Relaxed structures: NaGeSb

In NaGeSb, every Ge atom was replaced by Sn or Pb. Each began in the structure of NaGeSb, and the atoms and the lattice relaxed within its symmetry.

NaGeSb (P63mc), relaxed in PBEsol (GPAW):
{"group": "P6_3mc", "cell": {"a": 4.011, "c": 11.778}, "sites": [["Ge", "2a", 0, 0, 0.1804], ["Na", "2b", "1/3", "2/3", 0.9996], ["Sb", "2b", "1/3", "2/3", 0.2966]]}

NaGeSb (P63mc), relaxed in LDA (SIESTA):
{"group": "P6_3mc", "cell": {"a": 4.022, "c": 11.409}, "sites": [["Ge", "2a", 0, 0, 0.1781], ["Na", "2b", "1/3", "2/3", 0.9997], ["Sb", "2b", "1/3", "2/3", 0.2988]]}

NaSnSb (P63mc), relaxed in r2SCAN (VASP):
{"group": "P6_3mc", "cell": {"a": 4.316, "c": 11.836}, "sites": [["Na", "2b", "1/3", "2/3", 0.9889], ["Sb", "2b", "1/3", "2/3", 0.3061], ["Sn", "2a", 0, 0, 0.1816]]}

NaSnSb (P63mc), relaxed in PBEsol (GPAW):
{"group": "P6_3mc", "cell": {"a": 4.272, "c": 11.742}, "sites": [["Na", "2b", "1/3", "2/3", 0.9891], ["Sb", "2b", "1/3", "2/3", 0.3066], ["Sn", "2a", 0, 0, 0.1809]]}

NaSnSb (P63mc), relaxed in LDA (SIESTA):
{"group": "P6_3mc", "cell": {"a": 4.282, "c": 11.311}, "sites": [["Na", "2b", "1/3", "2/3", 0.9889], ["Sb", "2b", "1/3", "2/3", 0.3095], ["Sn", "2a", 0, 0, 0.1783]]}

NaPbSb (P63mc), relaxed in PBEsol (GPAW):
{"group": "P6_3mc", "cell": {"a": 4.529, "c": 10.649}, "sites": [["Na", "2b", "1/3", "2/3", 0.9815], ["Pb", "2a", 0, 0, 0.1787], ["Sb", "2b", "1/3", "2/3", 0.3165]]}

NaPbSb (P63mc), relaxed in LDA (SIESTA) (doubtful: it relaxed to a cell whose proportions differ from the given one's by over 8%):
{"group": "P6_3mc", "cell": {"a": 4.588, "c": 9.878}, "sites": [["Na", "2b", "1/3", "2/3", 0.9798], ["Pb", "2a", 0, 0, 0.1741], ["Sb", "2b", "1/3", "2/3", 0.3227]]}

NaSnSb (P63mc), held on the lattice of NaGeSb, relaxed in r2SCAN (VASP):
{"group": "P6_3mc", "cell": {"a": 4.05, "c": 11.743}, "sites": [["Na", "2b", "1/3", "2/3", 0.9898], ["Sb", "2b", "1/3", "2/3", 0.3092], ["Sn", "2a", 0, 0, 0.1776]]}

NaSnSb (P63mc), held on the lattice of NaGeSb, relaxed in PBEsol (GPAW):
{"group": "P6_3mc", "cell": {"a": 4.014, "c": 11.758}, "sites": [["Na", "2b", "1/3", "2/3", 0.9903], ["Sb", "2b", "1/3", "2/3", 0.3095], ["Sn", "2a", 0, 0, 0.1768]]}

NaSnSb (P63mc), held on the lattice of NaGeSb, relaxed in LDA (SIESTA):
{"group": "P6_3mc", "cell": {"a": 4.028, "c": 11.37}, "sites": [["Na", "2b", "1/3", "2/3", 0.9903], ["Sb", "2b", "1/3", "2/3", 0.3117], ["Sn", "2a", 0, 0, 0.1746]]}
